Relaxed structures from a DFT study of these cases:
- cleavage on the (310) plane of Ir (Fm-3m)
- the (310) surface of Ir (Fm-3m)

They can include metastable forms, forms that only their symmetry keeps from distorting, and reference structures, such as a clean host or a free molecule. Many lattices were held, and may come from another functional. Learned potentials proposed many of the starting structures, and made any amorphous part.

A slab (26 Ir atoms), relaxed in r2SCAN with the first 6 atoms held:
26
Lattice="3.8435 0 0 0 6.077 0 0 0 27.7" pbc="T T F"
Ir 1.922 1.823 12.327
Ir 0 3.646 12.935
Ir 1.922 5.469 13.543
Ir 0 1.215 14.15
Ir 1.922 3.038 14.758
Ir 0 4.861 15.366
Ir 1.922 1.848 6.43
Ir 0 3.617 6.971
Ir 1.922 5.466 7.498
Ir 0 1.201 8.031
Ir 1.922 3.073 8.697
Ir 0 4.906 9.294
Ir 1.922 0.609 9.892
Ir 0 2.434 10.506
Ir 1.922 4.261 11.103
Ir 0 0.005 11.73
Ir 1.922 0.603 15.963
Ir 0 2.423 16.59
Ir 1.922 4.25 17.187
Ir 0 6.075 17.801
Ir 1.922 1.778 18.399
Ir 0 3.611 18.996
Ir 1.922 5.483 19.662
Ir 0 1.218 20.195
Ir 1.922 3.067 20.721
Ir 0 4.837 21.263

A slab (52 Ir atoms), relaxed in r2SCAN with the first 12 atoms held:
52
Lattice="3.8435 -6.077 0 3.8435 6.077 0 0 0 27.7" pbc="T T F"
Ir 1.922 1.823 12.327
Ir 5.765 1.823 12.327
Ir 3.843 -2.431 12.935
Ir 3.843 3.646 12.935
Ir 1.922 -0.608 13.542
Ir 5.765 -0.608 13.542
Ir 3.843 -4.862 14.15
Ir 3.843 1.215 14.15
Ir 1.922 -3.039 14.758
Ir 1.922 3.039 14.758
Ir 3.843 -1.215 15.366
Ir 3.843 4.862 15.366
Ir 1.922 1.847 6.429
Ir 5.765 1.847 6.429
Ir 3.843 -2.458 6.97
Ir 3.843 3.619 6.97
Ir 1.922 -0.609 7.498
Ir 5.765 -0.609 7.498
Ir 3.843 -4.875 8.029
Ir 3.843 1.202 8.029
Ir 1.922 -3.003 8.696
Ir 5.765 -3.003 8.696
Ir 3.843 -1.171 9.294
Ir 3.843 4.906 9.294
Ir 1.922 0.61 9.893
Ir 5.765 0.61 9.893
Ir 3.843 -3.642 10.506
Ir 3.843 2.435 10.506
Ir 1.922 -1.816 11.103
Ir 5.765 -1.816 11.103
Ir 3.843 -6.072 11.73
Ir 3.843 0.005 11.73
Ir 1.922 0.602 15.963
Ir 5.765 0.602 15.963
Ir 3.843 -3.653 16.59
Ir 3.843 2.424 16.59
Ir 1.922 -1.827 17.187
Ir 5.765 -1.827 17.187
Ir 3.843 -0.002 17.8
Ir 3.843 6.075 17.8
Ir 1.922 1.778 18.399
Ir 5.765 1.778 18.399
Ir 3.843 -2.466 18.997
Ir 3.843 3.611 18.997
Ir 1.922 -0.594 19.663
Ir 5.765 -0.594 19.663
Ir 3.843 -4.86 20.195
Ir 3.843 1.217 20.195
Ir 1.922 -3.011 20.722
Ir 5.765 -3.011 20.722
Ir 3.843 -1.24 21.263
Ir 3.843 4.837 21.263

A slab (52 Ir atoms), relaxed in r2SCAN with the first 14 atoms held:
52
Lattice="3.8435 -6.077 0 3.8435 6.077 0 0 0 28.3" pbc="T T F"
Ir 1.923 1.823 12.327
Ir 5.766 1.823 12.327
Ir 3.844 -2.431 12.934
Ir 3.844 3.646 12.934
Ir 1.923 -0.608 13.542
Ir 5.766 -0.608 13.542
Ir 3.844 -4.862 14.15
Ir 3.844 1.215 14.15
Ir 1.923 -3.038 14.758
Ir 1.923 3.039 14.758
Ir 3.844 -1.215 15.365
Ir 3.844 4.862 15.365
Ir 1.923 0.608 15.973
Ir 5.766 0.608 15.973
Ir 1.923 1.823 6.49
Ir 3.886 -2.452 6.999
Ir 3.803 3.625 6.999
Ir 1.923 -0.646 7.47
Ir 5.766 -0.617 7.581
Ir 3.793 -4.868 8.04
Ir 3.896 1.209 8.04
Ir 1.923 -3.038 8.635
Ir 5.766 -3.018 8.73
Ir 3.814 -1.177 9.293
Ir 3.875 4.9 9.293
Ir 1.923 0.618 9.895
Ir 5.766 0.633 9.897
Ir 3.84 -3.644 10.501
Ir 3.849 2.433 10.501
Ir 1.923 -1.822 11.113
Ir 5.766 -1.813 11.101
Ir 0.011 0.006 11.714
Ir 3.834 0.006 11.714
Ir 3.855 -3.652 16.586
Ir 3.834 2.425 16.586
Ir 1.923 -1.833 17.199
Ir 5.766 -1.824 17.187
Ir 3.849 -0.002 17.799
Ir 7.683 -0.002 17.799
Ir 1.923 1.813 18.405
Ir 5.766 1.798 18.403
Ir 3.875 -2.469 19.006
Ir 3.814 3.608 19.006
Ir 1.923 -0.628 19.57
Ir 5.766 -0.608 19.665
Ir 3.793 -4.855 20.259
Ir 3.896 1.222 20.259
Ir 1.923 -3.029 20.719
Ir 5.766 -3 20.83
Ir 3.803 -1.194 21.301
Ir 3.886 4.883 21.301
Ir 1.923 0.608 21.81
